Relaxed point defects in RuTa2O6 (P42/mnm)

Each is one defect in a periodic cell, named by the atoms that it adds and removes. Nearby atoms may have rearranged, and its site needn't be the most stable one. Unless it was free, the lattice is the bulk crystal's, which may come from another functional.

One O vacancy (O59Ru10Ta20), relaxed in r2SCAN:
89
Lattice="0 4.8604 8.7718 9.7208 4.8604 0 14.5811 14.5811 -8.7718" pbc="T T T"
O 18.333 15.573 -7.298
O 11.104 11.097 -5.926
O 13.23 13.206 -5.918
Ta 14.563 14.569 -5.811
Ru 16.916 16.911 -4.647
Ru 12.161 12.161 -4.471
O 13.669 10.635 -4.394
O 15.531 13.68 -4.355
O 18.523 15.482 -4.434
O 20.358 18.527 -4.413
Ru 7.31 7.283 -4.296
O 13.683 15.523 -4.346
O 6.224 6.219 -2.879
O 8.38 8.344 -2.876
Ta 9.799 9.762 -2.932
O 11.175 11.184 -2.901
O 13.16 13.146 -2.89
O 16.011 15.969 -2.932
Ta 19.393 19.434 -2.898
O 20.811 20.816 -2.851
Ta 14.48 9.698 -2.836
O 18.021 17.996 -2.845
Ta 14.553 14.537 -2.739
Ta 7.333 7.255 -1.663
Ta 17.038 16.951 -1.59
Ta 21.852 21.917 -1.596
O 8.716 5.886 -1.508
O 10.753 8.743 -1.524
O 8.741 10.72 -1.512
O 13.535 10.725 -1.491
O 15.64 13.515 -1.485
O 13.534 15.624 -1.498
O 15.651 18.383 -1.501
O 20.442 18.437 -1.521
O 18.422 20.457 -1.517
Ta 2.441 2.458 -1.383
Ta 12.114 12.18 -1.416
Ru 14.594 14.578 -0.051
O 1.485 1.502 0.001
O 3.352 3.366 0.045
Ru 4.864 4.855 0.047
O 6.401 6.333 0.002
O 8.222 8.203 -0.015
Ru 9.715 9.709 0.047
O 11.226 11.229 0.018
O 13.083 13.085 0.002
O 16.082 16.11 0.007
O 17.944 17.913 -0.005
Ru 19.438 19.445 0.03
O 20.96 20.948 0.017
O 22.792 22.781 -0.015
Ta 7.323 7.266 1.428
O 5.942 3.828 1.509
O 3.85 5.921 1.494
O 10.684 8.622 1.514
O 8.641 10.745 1.519
O 10.761 13.528 1.475
O 15.626 13.579 1.497
O 13.628 15.591 1.513
Ta 12.185 16.962 1.513
Ta 17.005 17.063 1.479
O 8.826 5.933 1.556
O 15.663 18.549 1.562
Ta 2.341 2.38 1.7
Ta 12.161 12.144 1.667
O 3.47 3.472 2.848
Ta 4.915 4.874 2.788
Ta 9.632 9.681 2.833
Ta 19.417 19.431 2.759
O 6.318 6.295 2.883
O 8.241 8.279 2.906
O 11.085 11.064 2.869
O 13.229 13.218 2.885
Ta 14.678 14.592 2.875
O 16.025 16.049 2.905
O 18.029 17.987 2.905
Ru 12.15 12.142 4.29
O 10.658 13.669 4.344
O 3.939 5.768 4.356
O 5.78 8.802 4.407
O 10.617 8.778 4.369
O 8.812 10.628 4.403
Ru 7.29 7.291 4.488
O 8.348 8.364 5.924
Ta 9.824 9.74 5.936
O 11.19 11.172 5.886
O 13.116 13.127 5.865
O 5.828 8.694 7.269
Ru 0.021 4.859 8.729
